HfV3O6 (R-3)

HfV3O6 was derived from HfNb3O6 (R-3; itself a constructed crystal) by replacing Nb by V.

VASP relaxed the cell in r2SCAN, with PBE PAW potentials (O, V_sv, Hf_pv), a 520 eV cutoff, Gaussian smearing of 0.1 eV. That geometry also served for the hybrid HSE06 (VASP). A copy was also relaxed with PBEsol (Quantum ESPRESSO).

Computing times, on virtual CPUs of a shared Intel Xeon server
Method | k-points | One run
r2SCAN (VASP) | 5×5×5 | not given
r2SCAN (GPAW) | 5×5×5 | 9.7 min on 8 CPUs
PBEsol (Quantum ESPRESSO) | 5×5×5 | not given
HSE06 (VASP) | 3×3×3 | not given
PBEsol+DMFT (w2dynamics) | 6×6×6 | not given
One run is the wall time to compute the 20-atom cell from scratch, at fixed geometry with those k-points, plus any analysis of its bands, orbitals and charges, which differs between methods. Semilocal runs correct the energies, forces and stresses of HSE06 (VASP) for a coarse k-mesh, and a single run's time leaves them out. DMFT's k-points and times are for primitive cells, which can have fewer atoms, and one run covers its bands and all the iterations of its loop.

The HSE06 k-mesh is coarse, which can put its gap about 0.05 eV off. A review of the runs doubts the band gap and formation energy from HSE06 (VASP), as a missing or small moment may come from starting with too little spin, or none.

The crystal is trigonal (R-3). Its primitive cell in extended XYZ format, in Å:
20
Lattice="3.8772 2.2385 4.5538 -3.8772 2.2385 4.5538 0 -4.477 4.5538" pbc="T T T"
O -0.632 1.394 9.139
O 0.632 -1.394 4.523
O -0.892 -1.244 9.139
O 0.892 1.244 4.523
O 1.523 -0.15 9.139
O -1.523 0.15 4.523
O 2.496 1.065 6.764
O -2.496 -1.065 6.897
O -2.17 1.629 6.764
O 2.17 -1.629 6.897
O -0.326 -2.694 6.764
O 0.326 2.694 6.897
V -0.587 1.373 5.786
V 0.587 -1.373 7.875
V -0.896 -1.195 5.786
V 0.896 1.195 7.875
V 1.483 -0.178 5.786
V -1.483 0.178 7.875
Hf 0 0 3.034
Hf 0 0 10.628

Band gap (eV): r2SCAN gives 1.28, HSE06 gives 2.20, PBEsol gives 1.04
Formation energy (eV/atom): r2SCAN gives −2.881, PBEsol gives −2.691
Volume per atom (Å³): r2SCAN gives 11.86, PBEsol gives 11.71

In r2SCAN the gap is indirect; the valence edge is mainly V d; the conduction edge is mainly V d. The machine-learned potential PET-OMat-S disagrees on the volume per atom, giving 13.30 Å³. Dynamical mean-field theory (PBEsol+DMFT in w2dynamics; U = 5.8 eV and J = 0.64 eV on V d; a static U of 8 eV on O p) describes the paramagnet at 600 K. Such results depend on U and J, and a gap is typically 0.6 eV off. The paramagnet is an insulator, whose states are 91% V d just below the gap and 86% just above. It has a gap of about 0.5 eV and no large unscreened d moment.

At 0 K, the machine-learned potential PET-OMat-S finds no imaginary vibration at the zone centre.